Relaxed structures from a DFT study of N on O's site next to N on O's site in SnO2 (P42/mnm)

They can include metastable forms and reference structures, such as a clean host or a free molecule. Learned potentials proposed many of the starting structures, and made any amorphous part.

A periodic cell (N2O78Sn40, net moment 2 μB), relaxed in r2SCAN:
120
Lattice="9.5192 -4.7596 -6.4013 -4.7596 -9.5192 6.4013 -9.5192 4.7596 -6.4013" pbc="T T T"
O 0.902 -0.943 -11.199
O 1.459 -3.312 -9.59
O -1.458 -1.461 -9.603
Sn -0.001 0.001 -9.601
O -3.311 1.465 -9.599
O -3.838 -5.674 -7.996
O -0.918 -3.833 -8.003
O 3.839 -3.836 -8.002
Sn -2.375 -2.382 -8.001
Sn 2.388 -2.374 -7.998
O -3.827 -0.923 -8.003
O 0.921 -0.928 -8.001
O -5.68 0.916 -7.996
N -3.321 -8.08 -6.401
O -1.433 -6.192 -6.401
O 3.311 -6.209 -6.401
Sn 0.013 -4.752 -6.401
Sn 4.764 -4.757 -6.401
Sn -4.766 -4.745 -6.401
O -3.306 -3.297 -6.401
O 1.465 -3.299 -6.401
O 6.214 -3.3 -6.401
O -6.213 -1.462 -6.401
O -1.454 -1.46 -6.401
Sn -4.753 -0.014 -6.401
Sn -0.001 -0.007 -6.401
O -8.086 1.433 -6.401
O -3.317 1.468 -6.401
O -5.714 -8.612 -4.79
O -0.902 -8.575 -4.797
O 3.836 -8.593 -4.799
Sn 7.126 -7.153 -4.793
Sn -7.143 -7.137 -4.8
Sn -2.361 -7.118 -4.785
Sn 2.393 -7.126 -4.793
O -3.838 -5.675 -4.806
O 0.932 -5.678 -4.797
O 5.683 -5.685 -4.799
O -5.692 -3.836 -4.8
O -0.918 -3.833 -4.799
O 3.839 -3.836 -4.801
Sn -7.144 -2.377 -4.801
Sn -2.375 -2.382 -4.801
Sn 2.388 -2.374 -4.805
O -8.601 -0.926 -4.799
O -3.827 -0.923 -4.8
O 0.921 -0.928 -4.801
O -5.681 0.915 -4.806
Sn -7.157 2.358 -4.785
O -1.455 -10.976 -3.189
Sn 0.001 -9.52 -3.199
Sn 4.754 -9.521 -3.199
O -3.304 -8.062 -3.189
O 1.459 -8.057 -3.202
O 6.209 -8.067 -3.193
O -6.208 -6.224 -3.203
O -1.459 -6.207 -3.189
O 3.311 -6.211 -3.193
Sn -9.518 -4.76 -3.202
Sn -4.765 -4.762 -3.202
Sn 0 -4.759 -3.2
Sn 4.765 -4.757 -3.199
O -8.061 -3.298 -3.199
O -3.31 -3.308 -3.208
O 1.459 -3.312 -3.212
O -6.209 -1.451 -3.208
O -1.458 -1.461 -3.199
O -10.978 -1.447 -3.212
Sn -9.519 0 -3.2
Sn -4.754 0.003 -3.202
Sn -0.001 0.001 -3.202
O -3.311 1.465 -3.203
Sn 2.376 -11.896 -1.601
O 0.93 -10.436 -1.597
O -5.689 -8.602 -1.597
O -0.921 -8.591 -1.6
O 3.827 -8.596 -1.601
Sn -7.135 -7.142 -1.601
Sn -2.388 -7.145 -1.596
Sn 2.375 -7.137 -1.6
O -8.564 -5.667 -1.611
O -3.839 -5.683 -1.6
O 0.919 -5.686 -1.602
O -10.421 -3.816 -1.604
O -5.683 -3.833 -1.602
O -0.932 -3.84 -1.604
Sn -11.881 -2.358 -1.616
Sn -7.126 -2.366 -1.608
Sn -2.393 -2.393 -1.608
Sn 2.362 -2.401 -1.616
O -8.587 -0.919 -1.604
O -3.836 -0.926 -1.602
O 0.902 -0.943 -1.603
O -1.45 -10.969 0
O 3.318 -10.987 0
Sn 0.001 -9.512 0
O -3.309 -8.068 0
O 1.454 -8.059 0
N -10.957 -6.198 0
O -6.214 -6.219 0
O -1.464 -6.22 0
Sn -4.764 -4.761 0
Sn -0.012 -4.767 0
Sn -9.462 -4.724 0
O -8.037 -3.282 0
O -3.311 -3.31 0
O -1.482 -1.477 0
Sn -0.057 -0.035 0
O 0.93 -10.436 1.598
O -5.689 -8.602 1.598
O -0.921 -8.591 1.6
Sn -7.135 -7.141 1.601
Sn -2.388 -7.145 1.597
O -8.564 -5.667 1.612
O -3.839 -5.683 1.601
O -0.932 -3.84 1.604
O -1.455 -10.976 3.189
O -3.304 -8.062 3.189
O -6.207 -6.224 3.203
O -5.714 -8.612 4.79

A periodic cell (N2O78Sn40, charge -1, net moment 1 μB), relaxed in r2SCAN:
120
Lattice="9.5192 -4.7596 -6.4013 -4.7596 -9.5192 6.4013 -9.5192 4.7596 -6.4013" pbc="T T T"
O 0.824 -0.992 -11.153
O 1.484 -3.306 -9.612
O -1.492 -1.442 -9.592
Sn -0.016 0.008 -9.597
O -3.304 1.453 -9.602
O -3.836 -5.692 -7.997
O -0.906 -3.815 -8.007
O 3.839 -3.834 -7.999
Sn -2.384 -2.379 -7.999
Sn 2.382 -2.373 -8.007
O -3.843 -0.931 -7.994
O 0.909 -0.93 -7.998
O -5.681 0.913 -8.011
N -3.25 -8.144 -6.401
O -1.444 -6.174 -6.401
O 3.299 -6.222 -6.401
Sn -4.756 -4.763 -6.401
Sn 4.752 -4.764 -6.401
Sn 0.009 -4.749 -6.401
O -3.294 -3.314 -6.401
O 1.467 -3.301 -6.401
O 6.207 -3.306 -6.401
O -6.214 -1.453 -6.401
O -1.463 -1.451 -6.401
Sn -4.767 0.014 -6.401
Sn 0 -0.001 -6.401
O -8.077 1.42 -6.401
O -3.305 1.463 -6.401
O -5.701 -8.601 -4.802
O 3.839 -8.598 -4.798
O -0.834 -8.517 -4.756
Sn 2.371 -7.15 -4.8
Sn -7.138 -7.148 -4.803
Sn -2.349 -7.139 -4.788
Sn 7.133 -7.144 -4.794
O -3.836 -5.692 -4.805
O 0.931 -5.678 -4.796
O 5.674 -5.69 -4.801
O -5.674 -3.834 -4.805
O -0.906 -3.815 -4.796
O 3.839 -3.834 -4.803
Sn -7.132 -2.374 -4.802
Sn -2.384 -2.379 -4.803
Sn 2.382 -2.373 -4.795
O -8.606 -0.94 -4.797
O -3.843 -0.931 -4.808
O 0.909 -0.93 -4.804
O -5.682 0.913 -4.792
Sn -7.124 2.419 -4.824
O -1.453 -10.953 -3.177
Sn 0.016 -9.518 -3.193
Sn 4.76 -9.527 -3.198
O -3.296 -8.07 -3.182
O 1.484 -8.072 -3.185
O 6.211 -8.072 -3.196
O -6.206 -6.225 -3.207
O -1.466 -6.185 -3.19
O 3.307 -6.219 -3.206
Sn -9.503 -4.758 -3.208
Sn -4.759 -4.767 -3.203
Sn 4.757 -4.761 -3.199
Sn 0.015 -4.745 -3.196
O -8.035 -3.312 -3.216
O -3.308 -3.313 -3.205
O 1.484 -3.306 -3.19
O -6.213 -1.46 -3.195
O -10.985 -1.426 -3.211
O -1.491 -1.442 -3.211
Sn -9.505 0.015 -3.204
Sn -4.762 -0.002 -3.202
Sn -0.016 0.008 -3.205
O -3.304 1.453 -3.201
Sn 2.381 -11.908 -1.598
O 0.935 -10.444 -1.591
O -5.69 -8.591 -1.593
O -0.905 -8.58 -1.593
O 3.845 -8.593 -1.596
Sn -7.143 -7.133 -1.602
Sn -2.375 -7.138 -1.599
Sn 2.387 -7.134 -1.599
O -8.559 -5.665 -1.62
O -3.839 -5.687 -1.599
O 0.913 -5.699 -1.604
O -10.354 -3.757 -1.645
O -5.681 -3.839 -1.603
O -0.933 -3.836 -1.604
Sn -11.869 -2.379 -1.613
Sn -7.148 -2.391 -1.601
Sn -2.386 -2.385 -1.607
Sn 2.395 -2.341 -1.577
O 0.824 -0.992 -1.649
O -8.588 -0.918 -1.604
O -3.845 -0.931 -1.6
O -1.458 -10.966 0
O 3.31 -10.981 0
Sn 0.006 -9.516 0
O -3.299 -8.066 0
O 1.471 -8.067 0
O -6.208 -6.22 0
O -1.462 -6.206 0
N -11.071 -6.091 0
Sn -9.542 -4.77 0
Sn -4.762 -4.762 0
Sn 0.002 -4.757 0
O -8.057 -3.318 0
O -3.309 -3.308 0
O -1.489 -1.461 0
Sn -0.002 -0.056 0
O 0.935 -10.444 1.592
O -5.69 -8.591 1.594
O -0.905 -8.58 1.593
Sn -7.143 -7.133 1.602
Sn -2.375 -7.138 1.599
O -8.559 -5.665 1.621
O -3.839 -5.687 1.599
O -0.933 -3.836 1.604
O -1.453 -10.953 3.178
O -3.296 -8.069 3.183
O -6.206 -6.225 3.207
O -5.701 -8.601 4.803
